Relaxed structures from a DFT study of S substituting for Si at the Σ5 (210)[001] symmetric tilt grain boundary in fluorite NiSi2

They can include metastable forms and reference structures, such as a clean host or a free molecule. Learned potentials proposed many of the starting structures, and made any amorphous part.

A slab (Ni84SSi167), relaxed in r2SCAN with the first 42 atoms held:
252
Lattice="10.7722 0 0 5.3861 12.0437 0 0 0 38.74" pbc="T T F"
Si 4.012 5.509 17.195
Si 6.872 5.541 17.186
Si 9.374 5.605 17.165
Si 12.158 5.59 17.237
Si 12.091 11.531 17.195
Si 6.681 11.626 17.165
Si 9.465 11.612 17.237
Si 14.951 11.562 17.186
Ni 5.518 3.776 17.561
Ni 10.69 3.77 17.592
Ni 7.997 9.792 17.592
Ni 13.597 9.798 17.561
Si 9.658 1.778 18.172
Si 6.965 7.8 18.172
Si 6.601 1.78 18.279
Si 3.908 7.803 18.279
Si 2.777 2.06 18.673
Si 10.856 8.082 18.673
Si 12.164 4.05 19.293
Si 4.039 4.059 19.288
Ni 2.717 5.968 19.281
Si 9.471 10.072 19.293
Si 12.118 10.081 19.288
Ni 10.796 11.989 19.281
Si 9.286 4.133 19.361
Si 6.593 10.155 19.361
Si 6.804 3.947 19.474
Si 14.883 9.969 19.474
Ni 10.624 0.05 19.753
Ni 7.931 6.073 19.753
Si 1.223 1.742 20.458
Si 4.324 1.721 20.476
Ni 6.716 1.801 20.549
Si 9.167 1.834 20.487
Si 12.403 7.743 20.476
Ni 4.023 7.823 20.549
Si 9.302 7.764 20.458
Si 6.474 7.856 20.487
Ni 10.736 3.636 21.116
Ni 8.043 9.658 21.116
Ni 5.267 3.76 21.173
Ni 13.346 9.782 21.173
Si 9.518 1.738 6.508
Si 6.821 7.758 6.506
Si 1.123 2.015 6.762
Si 9.196 8.042 6.765
Ni 8.137 5.954 7.137
Ni 5.446 11.974 7.137
Si 9.698 4.137 7.479
Si 6.624 4.196 7.548
Si 7.007 10.156 7.477
Si 14.701 10.218 7.548
Si 4.101 4.178 7.63
Si 12.178 10.2 7.63
Ni 12.17 4.109 7.697
Ni 9.482 10.134 7.698
Ni 8.037 2.371 8.142
Ni 5.342 8.393 8.142
Ni 2.887 2.254 8.202
Ni 10.965 8.275 8.202
Si 4.14 0.371 8.55
Si 12.219 6.391 8.549
Si 6.697 0.512 8.589
Si 4.003 6.533 8.588
Si 1.442 0.541 8.798
Si 9.409 0.557 8.764
Si 6.715 6.58 8.765
Si 9.521 6.563 8.798
Ni 5.394 4.84 9.513
Ni 10.762 4.782 9.517
Ni 8.069 10.804 9.515
Ni 13.472 10.861 9.512
Si 1.409 3.006 9.841
Si 9.489 9.029 9.842
Si 6.738 3.007 9.899
Si 9.412 2.984 9.894
Si 4.044 9.029 9.899
Si 6.719 9.006 9.893
Si 4.094 2.992 9.952
Si 12.172 9.013 9.951
Ni 5.423 1.169 10.507
Ni 13.502 7.191 10.507
Ni 10.792 1.21 10.558
Ni 8.099 7.232 10.557
Si 4.044 5.434 11.185
Si 6.761 5.443 11.184
Si 9.428 5.427 11.175
Si 12.161 5.43 11.155
Si 6.735 11.449 11.174
Si 9.468 11.451 11.155
Si 12.123 11.456 11.184
Si 14.84 11.464 11.184
Ni 8.085 3.613 11.747
Ni 5.392 9.634 11.747
Ni 2.723 3.621 11.784
Ni 10.803 9.643 11.785
Si 1.362 1.84 12.321
Si 4.072 1.803 12.291
Si 6.748 1.801 12.296
Si 9.443 1.827 12.323
Si 4.055 7.823 12.296
Si 6.75 7.849 12.322
Si 12.151 7.825 12.291
Si 9.441 7.862 12.321
Ni 2.72 0.043 12.957
Ni 8.093 0.036 12.977
Ni 5.399 6.058 12.978
Ni 10.799 6.065 12.958
Si 6.737 4.249 13.523
Si 9.454 4.261 13.517
Si 6.761 10.283 13.516
Si 14.816 10.271 13.523
Si 4.058 4.248 13.581
Si 12.137 4.256 13.565
Si 9.444 10.278 13.565
Si 12.137 10.27 13.581
Ni 5.41 2.419 14.076
Ni 10.777 2.452 14.103
Ni 13.489 8.441 14.076
Ni 8.084 8.474 14.102
Si 1.379 0.691 14.747
Si 9.43 0.666 14.745
Si 6.737 6.688 14.745
Si 9.457 6.714 14.747
Si 6.757 0.647 14.755
Si 4.04 0.673 14.777
Si 4.064 6.669 14.756
Si 12.119 6.695 14.779
Ni 8.098 4.905 15.271
Ni 5.405 10.926 15.271
Ni 2.702 4.898 15.37
Ni 10.781 10.92 15.369
Si 4.08 3.054 15.94
Si 6.773 3.056 15.856
Si 9.422 3.098 15.859
Si 4.08 9.078 15.856
Si 6.729 9.12 15.858
Si 12.159 9.076 15.94
Si 12.106 3.088 15.955
Si 9.412 9.11 15.955
Ni 2.688 1.305 16.555
Ni 8.096 1.273 16.565
Ni 5.403 7.295 16.566
Ni 10.767 7.327 16.556
Si 12.155 5.448 21.508
Si 3.998 5.646 21.491
Si 9.465 11.468 21.508
Si 12.083 11.671 21.485
Si 9.383 5.471 21.582
Si 6.692 11.492 21.583
Si 6.714 5.464 21.663
Si 14.79 11.487 21.665
Ni 2.718 1.213 22.191
Ni 10.793 7.229 22.219
Ni 8.156 1.235 22.427
Ni 5.462 7.248 22.422
Si 1.358 3.009 22.839
Si 6.717 3.008 22.787
Si 9.44 9.039 22.832
Si 14.8 9.023 22.785
Si 4.01 3.035 22.876
Si 9.469 3.028 22.934
Si 6.77 9.048 22.922
Si 12.095 9.052 22.879
Ni 8.107 4.836 23.437
Ni 2.664 4.865 23.367
Ni 5.416 10.851 23.44
Ni 10.758 10.892 23.363
Si 1.401 0.591 24.016
Si 4.038 0.62 24.003
Si 9.473 6.61 24.047
Si 12.111 6.628 24.04
Si 6.731 0.6 24.079
Si 9.48 0.59 24.1
Si 4.038 6.609 24.071
Si 6.781 6.616 24.102
Ni 13.464 8.409 24.647
Ni 5.367 2.401 24.652
Ni 10.865 2.383 24.688
Ni 8.16 8.421 24.663
Si 4.031 4.219 25.207
Si 6.734 4.185 25.22
Si 9.469 4.187 25.228
Si 12.163 4.214 25.236
Si 6.77 10.215 25.241
Si 9.478 10.239 25.218
Si 12.138 10.237 25.192
Si 14.813 10.205 25.223
Ni 8.127 12.028 25.798
Ni 5.386 5.978 25.857
Ni 10.802 5.977 25.862
Ni 13.477 12.01 25.86
Si 6.739 1.779 26.446
Si 9.456 1.752 26.433
Si 6.732 7.797 26.41
Si 9.485 7.803 26.432
Si 1.411 1.759 26.466
Si 4.08 1.777 26.473
Si 4.032 7.784 26.471
Si 12.16 7.777 26.459
Ni 2.732 3.592 27.043
Ni 8.1 3.554 26.969
Ni 5.382 9.573 27.004
Ni 10.846 9.598 27.001
Si 6.76 5.355 27.648
Si 9.402 5.377 27.642
Si 6.743 11.385 27.583
Si 9.499 11.413 27.583
Si 4.094 5.356 27.691
Si 12.114 5.355 27.683
Si 12.169 11.384 27.675
Si 14.835 11.366 27.665
Ni 8.076 7.192 28.102
Ni 10.811 1.114 28.179
Ni 5.455 1.165 28.238
Ni 13.481 7.144 28.242
Si 1.328 2.942 28.823
Si 9.446 2.876 28.751
Si 6.755 8.943 28.837
Si 9.436 8.945 28.787
Si 4.086 2.945 28.896
Si 12.16 8.967 28.882
Si 6.836 2.96 28.968
Si 4.086 8.967 28.971
Ni 8.118 10.756 29.213
Ni 5.475 4.735 29.408
Ni 10.677 4.733 29.389
Ni 13.505 10.757 29.404
Si 4.006 0.481 29.989
Si 6.899 0.544 30.036
Si 4.159 6.513 30.032
Si 12.06 6.517 30.034
Si 9.311 6.574 30.044
Si 9.544 0.434 30.085
Si 6.87 6.518 30.085
Si 1.276 0.355 30.215
Ni 2.607 2.237 30.538
Ni 10.707 8.321 30.544
Ni 8.328 2.307 30.621
Ni 5.529 8.315 30.623
Si 12.108 4.037 31.193
Si 6.939 10.098 31.181
Si 9.39 10.167 31.161
Si 4.147 4.016 31.253
Si 12.151 10.085 31.258
S 9.91 3.956 31.435
Ni 2.707 5.851 31.632
Ni 10.824 11.972 31.618
Si 6.544 1.973 32.029
Si 3.872 7.847 32.079
Si 4.177 1.771 32.248
Si 12.271 7.806 32.245

A slab (Ni84SSi167), relaxed in r2SCAN with the first 42 atoms held:
252
Lattice="10.7722 0 0 5.3861 12.0437 0 0 0 38.74" pbc="T T F"
Si 4.012 5.509 17.195
Si 6.872 5.541 17.186
Si 9.374 5.605 17.165
Si 12.158 5.59 17.237
Si 12.091 11.531 17.195
Si 6.681 11.626 17.165
Si 9.465 11.612 17.237
Si 14.951 11.562 17.186
Ni 5.518 3.776 17.561
Ni 10.69 3.77 17.592
Ni 7.997 9.792 17.592
Ni 13.597 9.798 17.561
Si 9.658 1.778 18.172
Si 6.965 7.8 18.172
Si 6.601 1.78 18.279
Si 3.908 7.803 18.279
Si 2.777 2.06 18.673
Si 10.856 8.082 18.673
Si 12.164 4.05 19.293
Si 4.039 4.059 19.288
Ni 2.717 5.968 19.281
Si 9.471 10.072 19.293
Si 12.118 10.081 19.288
Ni 10.796 11.989 19.281
Si 9.286 4.133 19.361
Si 6.593 10.155 19.361
Si 6.804 3.947 19.474
Si 14.883 9.969 19.474
Ni 10.624 0.05 19.753
Ni 7.931 6.073 19.753
Si 1.223 1.742 20.458
Si 4.324 1.721 20.476
Ni 6.716 1.801 20.549
Si 9.167 1.834 20.487
Si 12.403 7.743 20.476
Ni 4.023 7.823 20.549
Si 9.302 7.764 20.458
Si 6.474 7.856 20.487
Ni 10.736 3.636 21.116
Ni 8.043 9.658 21.116
Ni 5.267 3.76 21.173
Ni 13.346 9.782 21.173
Si 9.518 1.739 6.508
Si 6.825 7.761 6.508
Si 1.122 2.016 6.762
Si 9.202 8.037 6.762
Ni 8.138 5.954 7.137
Ni 5.445 11.975 7.137
Si 9.698 4.136 7.478
Si 6.624 4.196 7.548
Si 7.005 10.158 7.478
Si 14.703 10.218 7.548
Si 4.1 4.178 7.63
Si 12.18 10.2 7.63
Ni 12.172 4.109 7.697
Ni 9.478 10.131 7.698
Ni 8.036 2.371 8.143
Ni 5.343 8.393 8.143
Ni 2.887 2.254 8.202
Ni 10.966 8.276 8.202
Si 4.14 0.369 8.549
Si 12.219 6.391 8.549
Si 6.697 0.511 8.589
Si 4.004 6.533 8.589
Si 1.442 0.541 8.798
Si 9.408 0.558 8.765
Si 6.715 6.58 8.764
Si 9.521 6.563 8.798
Ni 5.394 4.84 9.513
Ni 10.762 4.782 9.515
Ni 8.069 10.804 9.516
Ni 13.473 10.861 9.513
Si 1.409 3.006 9.841
Si 9.488 9.028 9.841
Si 6.737 3.007 9.899
Si 9.412 2.984 9.894
Si 4.044 9.029 9.899
Si 6.719 9.006 9.894
Si 4.094 2.992 9.952
Si 12.173 9.013 9.951
Ni 5.423 1.169 10.507
Ni 13.502 7.19 10.506
Ni 10.792 1.21 10.558
Ni 8.099 7.232 10.558
Si 4.044 5.434 11.184
Si 6.761 5.443 11.184
Si 9.428 5.427 11.174
Si 12.161 5.429 11.154
Si 6.735 11.449 11.175
Si 9.468 11.451 11.155
Si 12.123 11.456 11.184
Si 14.84 11.464 11.184
Ni 8.085 3.613 11.747
Ni 5.392 9.634 11.747
Ni 2.723 3.621 11.784
Ni 10.802 9.643 11.784
Si 1.362 1.84 12.322
Si 4.072 1.803 12.291
Si 6.748 1.801 12.296
Si 9.443 1.827 12.323
Si 4.055 7.822 12.296
Si 6.75 7.849 12.322
Si 12.151 7.824 12.29
Si 9.441 7.862 12.322
Ni 2.72 0.043 12.957
Ni 8.092 0.036 12.977
Ni 5.399 6.058 12.978
Ni 10.799 6.064 12.957
Si 6.737 4.249 13.523
Si 9.454 4.261 13.517
Si 6.761 10.283 13.517
Si 14.816 10.271 13.523
Si 4.058 4.248 13.581
Si 12.136 4.255 13.565
Si 9.444 10.277 13.565
Si 12.137 10.269 13.581
Ni 5.41 2.419 14.076
Ni 10.777 2.452 14.103
Ni 13.489 8.44 14.076
Ni 8.084 8.474 14.102
Si 1.378 0.691 14.747
Si 9.429 0.666 14.745
Si 6.737 6.688 14.745
Si 9.458 6.713 14.746
Si 6.757 0.647 14.755
Si 4.04 0.672 14.778
Si 4.064 6.668 14.756
Si 12.119 6.694 14.777
Ni 8.098 4.904 15.271
Ni 5.405 10.926 15.271
Ni 2.702 4.897 15.369
Ni 10.781 10.919 15.37
Si 4.08 3.054 15.94
Si 6.773 3.056 15.856
Si 9.421 3.098 15.859
Si 4.08 9.078 15.856
Si 6.729 9.12 15.859
Si 12.159 9.075 15.94
Si 12.105 3.088 15.955
Si 9.412 9.109 15.955
Ni 2.688 1.305 16.555
Ni 8.096 1.273 16.565
Ni 5.403 7.295 16.565
Ni 10.767 7.327 16.555
Si 12.159 5.447 21.508
Si 4.002 5.647 21.487
Si 9.462 11.472 21.507
Si 12.081 11.668 21.49
Si 9.383 5.47 21.584
Si 6.691 11.494 21.585
Si 6.713 5.463 21.666
Si 14.792 11.485 21.666
Ni 2.714 1.217 22.2
Ni 10.794 7.235 22.195
Ni 8.157 1.23 22.422
Ni 5.465 7.249 22.427
Si 1.354 3.014 22.847
Si 6.721 3.003 22.785
Si 9.435 9.031 22.842
Si 14.803 9.028 22.777
Si 4.016 3.032 22.878
Si 9.465 3.025 22.936
Si 6.772 9.047 22.934
Si 12.092 9.054 22.871
Ni 8.106 4.83 23.441
Ni 2.676 4.867 23.367
Ni 5.414 10.854 23.44
Ni 10.749 10.887 23.363
Si 1.387 0.597 24.021
Si 4.036 0.617 24.009
Si 9.471 6.614 24.016
Si 12.118 6.64 24.006
Si 6.735 0.59 24.074
Si 9.476 0.595 24.105
Si 4.047 6.611 24.082
Si 6.781 6.609 24.112
Ni 5.383 2.388 24.647
Ni 13.463 8.42 24.629
Ni 10.848 2.392 24.699
Ni 8.16 8.407 24.69
Si 4.051 4.212 25.199
Si 6.739 4.175 25.229
Si 9.453 4.192 25.249
Si 12.167 4.217 25.23
Si 6.772 10.212 25.237
Si 9.466 10.241 25.22
Si 12.126 10.234 25.195
Si 14.82 10.2 25.226
Ni 10.809 5.998 25.79
Ni 8.11 12.027 25.797
Ni 5.402 5.971 25.878
Ni 13.473 12.001 25.855
Si 4.047 7.794 26.432
Si 12.146 7.792 26.429
Si 1.397 1.764 26.474
Si 4.074 1.768 26.456
Si 6.735 1.768 26.461
Si 9.438 1.757 26.457
Si 6.762 7.77 26.454
Si 9.481 7.774 26.463
Ni 2.753 3.581 27.015
Ni 8.079 3.551 27.016
Ni 5.407 9.563 27.002
Ni 10.822 9.6 27.005
Si 9.435 5.365 27.586
Si 12.161 5.393 27.602
Si 6.723 11.402 27.584
Si 9.468 11.405 27.587
Si 6.738 5.338 27.706
Si 4.069 5.367 27.684
Si 12.15 11.388 27.667
Si 14.84 11.37 27.651
Ni 10.785 1.124 28.192
Ni 5.417 1.154 28.236
Ni 8.117 7.13 28.192
Ni 13.485 7.193 28.182
Si 1.34 2.932 28.806
Si 6.76 8.91 28.845
Si 9.412 8.965 28.791
Si 4.044 2.934 28.909
Si 9.443 2.912 28.856
Si 4.088 8.992 28.947
Si 12.163 8.955 28.891
Si 6.756 2.981 28.973
Ni 10.79 4.739 29.224
Ni 8.073 10.756 29.219
Ni 13.506 10.771 29.373
Ni 5.374 4.76 29.456
Si 3.964 0.47 29.98
Si 6.849 0.506 30.045
Si 4.061 6.6 29.962
Si 9.495 0.496 30.108
Si 6.822 6.518 30.09
Si 12.101 6.51 30.073
Si 1.219 0.371 30.226
Si 9.342 6.405 30.243
Ni 2.568 2.217 30.546
Ni 10.675 8.292 30.497
Ni 8.178 2.327 30.63
Ni 5.482 8.315 30.619
Si 9.6 4.098 31.185
Si 12.043 4.082 31.157
Si 6.872 10.096 31.17
Si 9.332 10.104 31.162
Si 12.122 10.114 31.154
Si 4.123 3.901 31.321
Ni 2.804 5.765 31.599
Ni 10.751 11.916 31.596
Si 6.436 1.94 32.027
Si 3.904 7.718 32.154
Si 4.079 1.658 32.284
S 13.13 9.127 32.802
